Relaxed point defects in MgCdSe2 (I-42d)

Each is one defect in a periodic cell, named by the atoms that it adds and removes. Nearby atoms may have rearranged, and its site needn't be the most stable one. Unless it was free, the lattice is the bulk crystal's, which may come from another functional.

One Se vacancy (Cd12Mg12Se23, charge +2), relaxed in r2SCAN+rVV10:
47
Lattice="3.0031 -9.0092 -6.0222 3.0031 9.0092 -6.0222 9.0092 -3.0031 6.0222" pbc="T T T"
Mg 5.995 -3.008 -9.112
Mg 5.68 3.354 -8.681
Cd 9.346 -0.368 -8.638
Se 4.471 -4.41 -7.584
Se 7.442 -1.642 -7.486
Se 4.479 1.527 -7.517
Cd 6.376 -5.652 -6.395
Mg 9.015 -3.019 -5.964
Mg 3.041 -2.945 -6.05
Cd 6.03 0.034 -5.973
Cd 11.997 0.002 -5.979
Mg 9.004 2.995 -5.99
Cd 5.99 5.953 -5.964
Se 13.565 -4.47 -4.504
Se 4.426 -1.473 -4.53
Se 10.405 -1.467 -4.515
Se 7.615 1.498 -4.502
Se 4.419 4.449 -4.506
Se 7.579 -4.495 -4.445
Mg 9.047 -6.036 -3.024
Cd 11.932 -2.987 -3.024
Cd 5.99 -2.914 -3.012
Mg 2.988 0.01 -3.047
Mg 9.021 0.024 -2.97
Cd 6.057 2.991 -3.014
Se 10.452 -10.539 -1.56
Se 7.519 -7.401 -1.49
Se 4.559 -4.551 -1.488
Se 10.502 -4.596 -1.52
Se 1.557 -1.478 -1.534
Se 7.517 -1.41 -1.5
Se 4.522 1.383 -1.528
Se 10.553 1.45 -1.504
Se 7.502 4.613 -1.499
Mg 11.664 5.647 -0.403
Cd 8.995 -3.022 -0.033
Mg 6.049 0.017 0.001
Mg 11.977 -0.034 0.012
Cd 8.997 2.992 -0.017
Se 10.639 -7.503 1.436
Se 7.437 -4.508 1.494
Se 4.578 -1.496 1.459
Se 10.568 -1.537 1.485
Se 7.446 1.502 1.496
Cd 9.016 -6.022 2.939
Cd 9.023 -0.028 2.948
Mg 5.987 -3.023 2.951

One Se vacancy (Cd12Mg12Se23, charge -2), relaxed in r2SCAN+rVV10:
47
Lattice="3.0031 -9.0092 -6.0222 3.0031 9.0092 -6.0222 9.0092 -3.0031 6.0222" pbc="T T T"
Mg 6.045 -2.953 -9.038
Mg 6.321 2.759 -8.942
Se 4.562 -4.396 -7.555
Se 7.593 -1.602 -7.55
Se 4.509 1.552 -7.51
Mg 3.271 -8.743 -6.117
Cd 6.036 -0.101 -6.068
Cd 5.26 -6.72 -5.97
Mg 8.88 -3.15 -5.994
Mg 3.021 -3.082 -6.04
Cd 12.044 -0.051 -5.99
Mg 3.033 3.013 -6.022
Se 7.388 -4.753 -4.634
Se 13.774 -4.33 -4.597
Se 7.6 1.48 -4.554
Se 10.389 -1.591 -4.523
Se 4.424 -1.543 -4.517
Se 4.465 4.536 -4.545
Mg 8.969 -6.016 -3.065
Cd 6.062 -3.107 -3.071
Cd 5.333 -8.244 -2.968
Cd 12.047 -3.034 -3.019
Mg 3.062 0.02 -3.003
Mg 8.998 -0.03 -3.024
Cd 6.02 2.984 -3.014
Se 10.506 -10.586 -1.57
Se 1.531 -1.45 -1.559
Se 7.604 -7.447 -1.459
Se 10.516 -4.617 -1.519
Se 7.488 -1.448 -1.507
Se 10.528 1.413 -1.533
Se 4.506 1.471 -1.503
Se 7.526 4.612 -1.53
Se 4.534 -4.524 -1.412
Mg 6.081 -6.018 -0.015
Cd 9.025 -3.015 0.003
Mg 5.964 0.023 0.003
Cd 9.134 3.13 -0.028
Cd 3.096 -2.858 0.08
Se 7.502 1.576 1.421
Se 10.603 -1.487 1.506
Se 10.767 -7.697 1.578
Se 7.447 -4.495 1.56
Se 4.435 -1.227 1.639
Mg 5.907 -2.88 2.935
Cd 9.115 -6.094 2.961
Cd 9.02 0.084 3.023

One Mg vacancy (Cd12Mg11Se24, charge -2), relaxed in r2SCAN+rVV10:
47
Lattice="3.0031 -9.0092 -6.0222 3.0031 9.0092 -6.0222 9.0092 -3.0031 6.0222" pbc="T T T"
Mg 5.949 -2.957 -9.094
Se 4.515 -4.43 -7.546
Se 7.519 -1.588 -7.547
Se 4.499 1.584 -7.543
Cd 6.003 -0.009 -6.055
Mg 9.024 -3.002 -6.036
Cd 5.911 -6.074 -5.945
Se 4.319 -7.612 -4.614
Se 13.711 -4.406 -4.605
Se 7.586 -4.512 -4.531
Se 4.417 -1.5 -4.517
Se 10.441 -1.511 -4.509
Se 7.578 1.495 -4.515
Se 4.437 4.515 -4.529
Cd 5.944 -8.925 -3.093
Mg 3.061 -6.068 -3.083
Cd 12.093 -3.091 -3.086
Mg 9.009 -6.016 -3.008
Cd 5.998 -3.021 -3.01
Mg 2.939 -0.054 -2.957
Mg 9.029 -0.001 -3.011
Cd 5.993 3.022 -2.995
Se 7.511 -7.443 -1.497
Se 4.492 -4.599 -1.502
Se 10.512 -4.578 -1.502
Se 7.505 -1.422 -1.501
Se 4.49 1.427 -1.506
Se 10.511 1.434 -1.511
Se 7.53 4.569 -1.498
Se 10.606 -10.708 -1.415
Se 1.411 -1.322 -1.422
Cd 9.081 -9.103 -0.087
Cd 2.942 -2.918 -0.088
Mg 6.019 -6.004 0.004
Mg 12.012 -6.04 -0.007
Cd 9.012 -3.007 0.037
Mg 5.984 0.007 0.012
Mg 12.012 0.005 -0.005
Cd 9.105 3.069 0.097
Se 10.578 -7.528 1.5
Se 7.427 -4.517 1.528
Se 4.58 -1.513 1.513
Se 10.592 -1.485 1.52
Se 7.44 1.506 1.499
Cd 9.115 -5.953 3.078
Mg 6.055 -2.941 3.064
Cd 8.917 -0.066 3.098

One interstitial Se atom (Cd12Mg12Se25, charge -2), loosely relaxed in r2SCAN+rVV10:
49
Lattice="3.0031 -9.0092 -6.0222 3.0031 9.0092 -6.0222 9.0092 -3.0031 6.0222" pbc="T T T"
Mg 6.041 -2.981 -9.063
Mg 5.876 2.929 -9.037
Se 4.546 -4.458 -7.625
Se 7.519 -1.54 -7.539
Se 4.371 1.581 -7.488
Cd 5.977 -6.136 -6.15
Mg 8.992 -2.984 -5.991
Cd 11.976 -0.023 -6.011
Cd 5.998 0.06 -6.007
Mg 8.962 3.017 -5.897
Cd 6.046 5.947 -5.929
Se 7.484 -4.56 -4.654
Se 4.353 -1.573 -4.719
Se 13.58 -4.526 -4.553
Se 4.388 -7.531 -4.522
Se 10.363 -1.448 -4.455
Se 4.376 4.452 -4.534
Se 7.582 1.472 -4.408
Se 10.226 -7.244 -4.146
Cd 5.683 -3.28 -3.252
Cd 6.053 -9.006 -3.057
Cd 11.982 -3.023 -3.06
Cd 5.974 3.026 -2.978
Mg 9.022 5.989 -2.962
Mg 8.755 -5.781 -2.824
Mg 3.417 -0.166 -2.81
Mg 8.974 0.002 -2.706
Se 7.118 -1.729 -1.854
Se 10.83 1.798 -1.859
Se 10.535 -10.565 -1.517
Se 4.377 -4.746 -1.469
Se 10.413 -4.43 -1.458
Se 7.398 -7.42 -1.405
Se 1.683 -1.397 -1.422
Se 7.519 4.577 -1.45
Se 4.765 1.369 -1.325
Mg 11.968 -6.025 -0.232
Se 9.052 -0.013 -0.06
Cd 9.039 -2.7 0.035
Mg 11.704 0.034 -0.006
Cd 9.006 2.818 0.003
Mg 6.41 -0.052 0.096
Se 10.683 -7.522 1.365
Se 7.454 -4.349 1.415
Se 4.671 -1.49 1.51
Se 10.966 -1.713 1.872
Cd 9.308 -5.701 2.747
Cd 9.059 -0.03 2.835
Mg 9.017 -3.038 5.973

One interstitial Se atom (Cd12Mg12Se25, charge -1, atomic moments summing to 0.7 μB), relaxed in r2SCAN+rVV10:
49
Lattice="3.0031 -9.0092 -6.0222 3.0031 9.0092 -6.0222 9.0092 -3.0031 6.0222" pbc="T T T"
Mg 6.007 -0.007 -12.028
Mg 6.019 -2.994 -9.032
Mg 5.848 2.914 -9.006
Se 4.548 -4.444 -7.534
Se 7.509 -1.549 -7.531
Se 4.356 1.555 -7.463
Cd 6.004 -6.117 -6.082
Mg 8.976 -2.991 -6.004
Cd 5.985 0.025 -6.012
Cd 11.998 0.007 -6.005
Mg 9.01 3.01 -5.937
Cd 6.038 5.971 -5.898
Se 7.551 -4.578 -4.591
Se 4.392 -1.566 -4.603
Se 4.392 -7.503 -4.481
Se 13.584 -4.502 -4.5
Se 10.401 -1.485 -4.503
Se 7.559 1.509 -4.473
Se 4.355 4.463 -4.522
Se 10.387 -7.358 -4.272
Cd 5.65 -3.417 -3.209
Cd 6.039 -9.013 -3.042
Cd 11.964 -3.032 -3.017
Mg 8.952 -0.02 -2.97
Cd 5.986 3.058 -2.994
Mg 9.019 6.025 -2.963
Mg 8.896 -5.906 -2.887
Mg 3.316 -0.068 -2.838
Se 7.077 -1.775 -1.827
Se 10.826 1.862 -1.749
Se 10.532 -10.569 -1.476
Se 7.511 4.604 -1.469
Se 7.448 -7.427 -1.445
Se 4.332 -4.773 -1.414
Se 10.438 -4.503 -1.447
Se 1.689 -1.335 -1.372
Se 4.732 1.412 -1.369
Se 9.08 -0.081 -0.504
Mg 11.99 -6.015 -0.113
Cd 8.996 -2.782 -0.025
Mg 6.349 -0.048 0.014
Mg 11.749 0.029 -0.021
Cd 9.029 2.935 -0.011
Se 7.446 -4.37 1.45
Se 10.632 -7.492 1.456
Se 4.675 -1.462 1.507
Se 10.81 -1.662 1.795
Cd 9.33 -5.615 2.816
Cd 9.073 -0.029 2.961

Se in place of one Mg atom (Cd12Mg11Se25, charge -2), loosely relaxed in r2SCAN+rVV10:
48
Lattice="3.0031 -9.0092 -6.0222 3.0031 9.0092 -6.0222 9.0092 -3.0031 6.0222" pbc="T T T"
Mg 5.904 -2.921 -9.012
Se 4.445 -4.392 -7.507
Se 7.493 -1.55 -7.515
Se 4.471 1.661 -7.544
Cd 5.974 0.058 -6.066
Mg 8.984 -2.975 -6.006
Cd 12.045 -0.074 -6.039
Mg 9.061 2.888 -6.014
Cd 5.848 -6.024 -5.901
Cd 6.32 5.733 -5.599
Se 4.219 -7.535 -4.589
Se 4.365 -1.379 -4.58
Se 7.517 -4.453 -4.512
Se 13.667 -4.38 -4.528
Se 10.402 -1.498 -4.471
Se 7.546 1.515 -4.471
Se 4.395 4.462 -4.358
Cd 5.816 -8.849 -3.068
Mg 2.975 -5.947 -3.077
Mg 8.938 -5.964 -2.997
Cd 12.051 -3.053 -3.018
Cd 5.877 -2.931 -3.03
Mg 8.997 0.025 -2.977
Mg 2.759 -0.01 -2.929
Cd 5.954 2.928 -2.854
Mg 9.053 6.048 -2.898
Se 2.409 -2.344 -1.785
Se 7.52 -7.497 -1.519
Se 4.631 -4.735 -1.516
Se 10.439 -4.536 -1.487
Se 7.428 -1.374 -1.51
Se 10.456 1.504 -1.482
Se 7.493 4.58 -1.458
Se 10.575 -10.604 -1.449
Se 4.36 1.393 -1.434
Mg 11.939 -5.984 0.022
Cd 8.964 -2.923 0.026
Mg 5.918 0.008 0.033
Mg 12.022 0.104 -0.024
Cd 9.061 3.111 0.165
Se 7.293 -4.435 1.419
Se 10.447 -7.453 1.491
Se 10.566 -1.385 1.451
Se 7.358 1.555 1.497
Se 4.609 -1.42 1.7
Cd 8.912 0.018 3.032
Cd 8.885 -5.819 3.06
Se 9.629 -3.617 4.494

Se in place of one Mg atom (Cd12Mg11Se25, charge +1, atomic moments summing to 0.6 μB), relaxed in r2SCAN+rVV10:
48
Lattice="3.0031 -9.0092 -6.0222 3.0031 9.0092 -6.0222 9.0092 -3.0031 6.0222" pbc="T T T"
Mg 6.087 -2.997 -9.007
Se 4.537 -4.378 -7.526
Se 7.524 -1.543 -7.519
Se 4.535 1.602 -7.505
Cd 5.997 -5.999 -6.01
Mg 3.02 -2.967 -6.031
Mg 8.999 -3.002 -6.036
Cd 6.012 0.001 -5.993
Mg 3.005 2.995 -6.014
Cd 11.946 0.109 -5.948
Cd 6.101 5.915 -5.927
Se 4.414 -7.522 -4.546
Se 7.583 -4.489 -4.526
Se 4.425 -1.492 -4.495
Se 10.412 -1.484 -4.534
Se 7.595 1.517 -4.515
Se 4.423 4.487 -4.504
Se 13.475 -4.55 -4.446
Cd 5.997 -8.983 -3.026
Mg 3.014 -6.016 -3.024
Mg 9.007 -5.974 -3.026
Cd 6.027 -2.985 -3.008
Mg 8.996 0.008 -3.012
Mg 3.053 0.062 -3.02
Cd 11.998 2.948 -3.041
Cd 6.013 2.985 -2.997
Mg 8.987 5.968 -3.038
Cd 11.956 -2.879 -2.938
Se 10.436 -10.473 -1.559
Se 7.504 -7.399 -1.531
Se 4.525 -4.59 -1.53
Se 10.522 -4.573 -1.52
Se 1.61 -1.532 -1.542
Se 7.523 -1.42 -1.498
Se 4.516 1.435 -1.475
Se 10.516 1.411 -1.498
Se 7.508 4.585 -1.501
Se 11.699 5.693 -0.313
Mg 6.01 -5.999 -0.003
Cd 9.009 -3.014 -0.006
Mg 6.011 -0.018 -0.005
Cd 8.937 2.931 -0.039
Se 10.629 -7.495 1.496
Se 7.447 -4.512 1.515
Se 4.595 -1.488 1.525
Se 10.587 -1.512 1.508
Se 7.406 1.479 1.531
Cd 9.101 0.075 2.978

Se in place of one Mg atom (Cd12Mg11Se25, charge -1, atomic moments summing to 0.6 μB), loosely relaxed in r2SCAN+rVV10:
48
Lattice="3.0031 -9.0092 -6.0222 3.0031 9.0092 -6.0222 9.0092 -3.0031 6.0222" pbc="T T T"
Cd 8.918 0.029 -9.065
Mg 6.004 2.938 -9.063
Mg 5.913 -2.925 -9.035
Se 4.487 -4.392 -7.502
Se 7.484 -1.571 -7.508
Se 4.465 1.601 -7.528
Mg 8.983 -2.982 -6.003
Cd 11.951 -0.055 -6.007
Cd 5.981 0.026 -6.028
Mg 9.04 2.959 -5.995
Cd 5.939 -6.003 -5.944
Cd 6.16 5.756 -5.775
Se 4.367 -7.556 -4.566
Se 7.529 -4.445 -4.487
Se 13.665 -4.383 -4.535
Se 10.394 -1.517 -4.45
Se 4.349 -1.372 -4.519
Se 7.568 1.511 -4.486
Se 4.37 4.454 -4.403
Cd 11.944 2.821 -3.07
Mg 8.939 -5.98 -2.996
Cd 12.034 -3.092 -3.012
Cd 5.879 -2.94 -3.039
Mg 8.959 -0.012 -2.97
Mg 2.8 0.119 -2.917
Cd 6.001 2.973 -2.914
Mg 9.042 6.015 -2.943
Se 1.978 -2.056 -1.798
Se 10.492 -10.475 -1.546
Se 7.481 -7.465 -1.507
Se 4.553 -4.681 -1.515
Se 10.449 -4.583 -1.476
Se 7.431 -1.432 -1.489
Se 4.448 1.428 -1.453
Se 10.42 1.439 -1.452
Se 7.499 4.606 -1.47
Se 0.657 -0.077 -1.119
Mg 11.997 -5.97 0.02
Cd 8.965 -2.987 0.017
Mg 5.955 0.002 0.022
Mg 12.003 0.036 -0.017
Cd 9.056 3.135 0.14
Se 10.599 -7.584 1.443
Se 10.517 -1.413 1.459
Se 7.35 1.582 1.467
Se 7.432 -4.524 1.551
Se 4.591 -1.513 1.572
Cd 8.946 0.117 2.986

Mg in place of one Se atom (Cd12Mg13Se23, charge +2), relaxed in r2SCAN+rVV10:
48
Lattice="3.0031 -9.0092 -6.0222 3.0031 9.0092 -6.0222 9.0092 -3.0031 6.0222" pbc="T T T"
Mg 6.018 -3.205 -9.002
Mg 6.108 0.021 -9.036
Se 7.47 -1.572 -7.595
Se 4.589 1.49 -7.59
Se 4.468 -4.53 -7.489
Cd 6.288 -5.831 -6.179
Mg 3.026 -3.014 -6.01
Mg 9.003 -2.971 -6.025
Mg 3.037 3.004 -6.03
Cd 6.094 -0.086 -5.81
Se 10.404 -1.433 -4.562
Se 7.62 -4.456 -4.451
Se 13.63 -4.49 -4.462
Se 4.407 -1.531 -4.474
Se 7.65 1.53 -4.502
Se 4.483 4.464 -4.543
Cd 5.748 -8.401 -3.549
Mg 9.026 -6.033 -2.987
Cd 11.796 -2.998 -3.038
Mg 3.013 0.025 -3.015
Mg 9.035 0.033 -2.973
Cd 6.056 2.994 -3.006
Mg 3.022 -5.824 -2.94
Cd 6.021 -2.946 -2.945
Se 7.427 -7.455 -1.625
Se 10.527 -10.581 -1.508
Se 10.508 -4.615 -1.471
Se 1.582 -1.473 -1.532
Se 7.547 -1.392 -1.477
Se 4.558 1.385 -1.495
Se 10.599 1.447 -1.518
Se 7.508 4.623 -1.495
Se 4.55 -4.541 -1.447
Cd 8.956 -8.979 -0.108
Cd 8.952 2.928 -0.115
Mg 6.082 -6.01 -0.019
Cd 8.993 -3.019 0.013
Cd 3.089 -2.944 0.093
Mg 6.043 -0.026 0.061
Se 10.594 -7.56 1.45
Se 7.402 -4.466 1.533
Se 10.642 -1.521 1.453
Se 7.48 1.519 1.522
Se 4.485 -1.324 1.601
Cd 9.044 -5.981 2.938
Cd 9.033 -0.074 2.94
Mg 5.948 -2.92 2.993
Mg 8.962 -3.152 5.814

Mg in place of one Se atom (Cd12Mg13Se23, charge -2), loosely relaxed in r2SCAN+rVV10:
48
Lattice="3.0031 -9.0092 -6.0222 3.0031 9.0092 -6.0222 9.0092 -3.0031 6.0222" pbc="T T T"
Mg 6.038 -2.915 -9.008
Cd 7.688 0.647 -8.997
Se 4.462 -4.318 -7.647
Se 4.451 1.632 -7.476
Se 7.519 -1.666 -7.396
Cd 5.961 -0.05 -6.027
Mg 2.98 3.049 -5.967
Mg 8.93 -3.137 -5.923
Mg 3.358 -8.732 -5.818
Cd 4.743 -5.954 -5.363
Se 7.455 -4.758 -4.633
Se 10.437 -1.549 -4.556
Se 13.719 -4.33 -4.529
Se 4.373 -1.557 -4.51
Se 7.565 1.507 -4.533
Se 4.457 4.542 -4.477
Cd 6.008 -3.172 -3.121
Mg 9.064 0.012 -3.084
Mg 8.936 -6.071 -3.035
Mg 3.095 -5.943 -2.993
Cd 12.023 -2.984 -2.98
Mg 3.034 -0.019 -2.972
Cd 6.043 3.026 -2.961
Se 7.352 -7.518 -1.664
Se 7.636 -1.562 -1.676
Se 10.483 -4.629 -1.552
Se 1.475 -1.405 -1.476
Se 4.593 1.346 -1.469
Se 10.486 1.444 -1.485
Se 7.548 4.642 -1.496
Se 10.609 -10.598 -1.416
Se 4.468 -4.459 -1.383
Mg 6.286 -0.077 -0.172
Cd 8.903 -8.981 -0.135
Mg 6.002 -6.042 -0.091
Mg 11.962 -6.073 -0.021
Cd 9.047 -3.055 0.009
Cd 9.11 3.135 0.05
Cd 3.058 -2.846 0.138
Mg 3.227 0.592 0.661
Se 7.492 1.536 1.434
Se 10.464 -7.54 1.499
Se 7.374 -4.498 1.488
Se 10.592 -1.518 1.535
Se 4.78 -1.327 1.495
Cd 8.991 -5.972 3.008
Mg 6.071 -2.921 3.049
Cd 8.998 0.032 3.031

Mg in place of one Se atom (Cd12Mg13Se23, charge +3, atomic moments summing to 0.3 μB), relaxed in r2SCAN+rVV10:
48
Lattice="3.0031 -9.0092 -6.0222 3.0031 9.0092 -6.0222 9.0092 -3.0031 6.0222" pbc="T T T"
Mg 5.996 -3.201 -9.09
Mg 6.142 0.086 -9.075
Mg 5.759 3.424 -8.751
Se 4.571 1.48 -7.584
Se 4.47 -4.488 -7.537
Se 7.409 -1.594 -7.55
Cd 6.36 -5.725 -6.298
Mg 3.056 -2.969 -6.051
Mg 9.035 -2.99 -5.984
Mg 2.995 2.987 -6.006
Cd 6.04 6.011 -5.972
Cd 6.066 -0.007 -5.76
Se 10.402 -1.415 -4.553
Se 13.624 -4.453 -4.457
Se 7.607 -4.445 -4.456
Se 4.404 -1.507 -4.485
Se 7.67 1.545 -4.478
Se 4.489 4.43 -4.548
Cd 6.103 -8.978 -2.98
Mg 9.037 -6.014 -3.028
Cd 11.768 -2.994 -3.037
Cd 6.03 -2.903 -2.974
Mg 3.004 0.034 -3.019
Mg 9.056 0.05 -2.953
Cd 6.071 2.993 -2.983
Se 10.475 -10.541 -1.567
Se 1.577 -1.491 -1.561
Se 7.512 -7.384 -1.517
Se 10.495 -4.61 -1.487
Se 4.582 -4.522 -1.47
Se 7.553 -1.376 -1.493
Se 4.552 1.389 -1.511
Se 10.629 1.471 -1.517
Se 7.521 4.636 -1.488
Mg 11.719 5.664 -0.445
Cd 8.941 2.908 -0.12
Cd 8.992 -8.993 -0.042
Mg 6.043 -5.983 0.012
Cd 8.984 -3.011 -0.017
Mg 6.072 0.021 0.021
Se 10.61 -7.503 1.403
Se 7.408 -4.455 1.509
Se 10.618 -1.542 1.452
Se 4.559 -1.43 1.479
Se 7.482 1.521 1.521
Cd 9.033 -5.971 2.876
Cd 9.05 -0.065 2.928
Mg 5.957 -2.956 2.961

Mg in place of one Se atom (Cd12Mg13Se23, charge +1, atomic moments summing to 0.4 μB), relaxed in r2SCAN+rVV10:
48
Lattice="3.0031 -9.0092 -6.0222 3.0031 9.0092 -6.0222 9.0092 -3.0031 6.0222" pbc="T T T"
Mg 6.147 -0.021 -8.955
Mg 6.059 -3.249 -8.934
Se 7.484 -1.597 -7.549
Se 4.586 1.481 -7.55
Se 4.525 -4.573 -7.432
Mg 3.037 -3.05 -6.032
Mg 9.019 -3.005 -6.029
Mg 3.041 3 -6.012
Cd 5.999 -6.182 -5.864
Cd 6.097 -0.129 -5.77
Se 10.416 -1.449 -4.558
Se 4.501 4.487 -4.562
Se 7.625 -4.473 -4.524
Se 4.392 -1.566 -4.453
Se 7.664 1.529 -4.514
Se 13.666 -4.517 -4.441
Cd 5.711 -8.127 -3.836
Mg 8.991 -6.006 -3.011
Mg 3.041 -5.902 -3.009
Cd 6.084 -2.998 -2.986
Cd 11.841 -3.007 -3.041
Mg 9.036 0.022 -2.975
Mg 3.059 0.051 -2.998
Cd 6.077 3.023 -3.011
Se 7.379 -7.465 -1.682
Se 10.532 -10.572 -1.498
Se 10.518 -4.625 -1.481
Se 4.522 -4.548 -1.495
Se 1.554 -1.413 -1.524
Se 7.541 -1.398 -1.475
Se 10.6 1.442 -1.514
Se 4.584 1.455 -1.536
Se 7.561 4.639 -1.511
Cd 8.915 -8.963 -0.138
Mg 6.068 -6.01 -0.064
Cd 8.974 2.944 -0.084
Cd 9.02 -3.011 0.009
Mg 5.999 0.002 0.019
Cd 3.092 -2.913 0.055
Se 10.57 -7.566 1.449
Se 7.394 -4.462 1.506
Se 10.634 -1.509 1.479
Se 7.468 1.518 1.515
Se 4.443 -1.284 1.594
Cd 9.039 -5.959 2.952
Mg 5.953 -2.876 2.961
Cd 9.045 -0.014 2.98
Mg 9.019 -3.044 5.918

Mg in place of one Se atom (Cd12Mg13Se23, charge -1, atomic moments summing to 0.4 μB), relaxed in r2SCAN+rVV10:
48
Lattice="3.0031 -9.0092 -6.0222 3.0031 9.0092 -6.0222 9.0092 -3.0031 6.0222" pbc="T T T"
Mg 6.054 -2.87 -9.019
Cd 7.994 0.637 -8.92
Se 4.428 -4.243 -7.647
Se 4.48 1.605 -7.483
Se 7.522 -1.626 -7.393
Cd 5.958 -0.044 -5.994
Cd 11.938 0.034 -6.042
Mg 3.002 3.035 -5.98
Mg 3.162 -8.61 -5.865
Mg 8.885 -3.134 -5.902
Cd 6.1 5.969 -5.937
Cd 4.914 -6.163 -5.765
Se 7.328 -4.751 -4.656
Se 13.711 -4.291 -4.524
Se 10.412 -1.554 -4.523
Se 4.351 -1.536 -4.494
Se 7.569 1.516 -4.507
Se 4.44 4.527 -4.458
Mg 8.854 -6.047 -3.064
Cd 6.028 -3.088 -3.098
Mg 3.174 -6.116 -3.008
Cd 11.992 -2.995 -2.95
Mg 3.025 0.034 -3.005
Mg 9.069 0.033 -3.049
Cd 6.046 3.026 -2.952
Se 7.41 -7.504 -1.554
Se 10.408 -4.613 -1.558
Se 7.603 -1.498 -1.628
Se 10.523 -10.531 -1.493
Se 4.538 -4.563 -1.458
Se 10.525 1.474 -1.474
Se 7.512 4.649 -1.472
Se 1.546 -1.329 -1.357
Se 4.526 1.4 -1.439
Mg 6.233 -0.017 -0.129
Mg 6.064 -6.021 0.004
Mg 11.922 -5.999 -0.03
Cd 9.017 -3.018 0.022
Cd 9.114 3.16 0.039
Mg 3.056 0.26 0.422
Se 7.46 1.599 1.431
Se 10.568 -1.477 1.534
Se 4.714 -1.397 1.453
Se 10.621 -7.576 1.554
Se 7.455 -4.506 1.577
Mg 6.022 -2.949 3.043
Cd 8.975 0.096 3.001
Cd 9.107 -6.004 3.057

Mg in place of one Se atom (Cd12Mg13Se23, charge -3, atomic moments summing to 0.4 μB), relaxed in r2SCAN+rVV10:
48
Lattice="3.0031 -9.0092 -6.0222 3.0031 9.0092 -6.0222 9.0092 -3.0031 6.0222" pbc="T T T"
Mg 5.937 -3.184 -9.085
Mg 6.333 0.054 -8.982
Se 4.412 -4.458 -7.58
Se 4.61 1.504 -7.51
Se 7.284 -1.752 -7.422
Mg 3.045 2.951 -6.051
Mg 9.053 -2.97 -6.035
Mg 3.3 -8.396 -5.821
Cd 5.924 -0.102 -5.781
Cd 5.592 -6.319 -5.744
Se 7.661 -4.478 -4.584
Se 13.686 -4.457 -4.554
Se 10.5 -1.458 -4.552
Se 4.472 4.496 -4.609
Se 7.636 1.481 -4.536
Se 4.318 -1.587 -4.371
Mg 3.554 -6.196 -3.66
Cd 5.88 -8.058 -3.517
Mg 8.998 -5.979 -3.035
Cd 6.063 -3.132 -3.003
Cd 12.011 -3.003 -3.019
Mg 9.049 -0.014 -3.017
Cd 6.012 2.994 -3.025
Mg 2.949 0.042 -2.932
Se 10.495 -10.699 -1.559
Se 4.463 -4.692 -1.595
Se 10.517 -4.566 -1.503
Se 7.486 -1.4 -1.526
Se 10.555 1.413 -1.517
Se 4.458 1.516 -1.52
Se 7.54 4.591 -1.521
Se 7.699 -7.443 -1.439
Se 1.418 -1.251 -1.367
Mg 6.037 -6.071 -0.133
Cd 3.09 -2.919 -0.105
Cd 9.241 -8.982 0.023
Mg 11.985 -6.051 -0.005
Cd 8.964 -3.01 0
Mg 5.889 -0.004 -0.044
Cd 9.031 2.98 0.031
Se 7.362 -4.529 1.467
Se 10.574 -1.495 1.482
Se 4.482 -1.388 1.546
Se 7.373 1.476 1.453
Se 10.678 -7.488 1.646
Mg 5.927 -2.954 2.907
Cd 8.913 -0.026 3.011
Cd 9.071 -5.885 3.058

Cd in place of one Se atom (Cd13Mg12Se23, charge +2), relaxed in r2SCAN+rVV10:
48
Lattice="3.0031 -9.0092 -6.0222 3.0031 9.0092 -6.0222 9.0092 -3.0031 6.0222" pbc="T T T"
Cd 6.534 0.518 -9.56
Mg 5.973 -3.081 -9.067
Cd 9.218 -0.127 -8.878
Mg 5.857 3.26 -8.85
Se 4.452 -4.451 -7.542
Se 7.449 -1.627 -7.516
Se 4.508 1.527 -7.535
Cd 6.328 -5.713 -6.311
Mg 3.021 -2.965 -6.03
Mg 9.028 -3.005 -5.97
Cd 12.01 0.004 -6.001
Mg 9.014 3.012 -5.997
Cd 5.987 5.981 -5.981
Cd 6.027 -0.001 -5.919
Se 13.574 -4.486 -4.5
Se 4.414 -1.494 -4.508
Se 10.416 -1.46 -4.518
Se 7.616 1.507 -4.504
Se 4.431 4.463 -4.505
Se 7.586 -4.475 -4.444
Mg 9.03 -6.029 -3.013
Cd 11.883 -3.002 -3.006
Cd 5.993 -2.923 -2.978
Mg 2.99 0.014 -3.034
Mg 9.021 0.025 -2.977
Cd 6.042 2.983 -3.01
Mg 8.984 5.994 -3.036
Se 10.462 -10.548 -1.552
Se 7.523 -7.4 -1.478
Se 10.489 -4.603 -1.495
Se 4.547 -4.542 -1.47
Se 1.549 -1.461 -1.533
Se 7.524 -1.398 -1.494
Se 4.519 1.386 -1.51
Se 10.559 1.445 -1.512
Se 7.489 4.605 -1.496
Mg 11.823 5.815 -0.293
Cd 8.97 2.961 -0.067
Cd 8.988 -3.01 -0.013
Mg 6.045 0.011 0.016
Mg 11.995 -0.003 0.013
Se 10.607 -7.492 1.459
Se 7.425 -4.49 1.507
Se 4.584 -1.501 1.47
Se 10.592 -1.525 1.475
Se 7.449 1.512 1.509
Cd 9.018 -0.045 2.945
Cd 9.011 -5.993 2.959
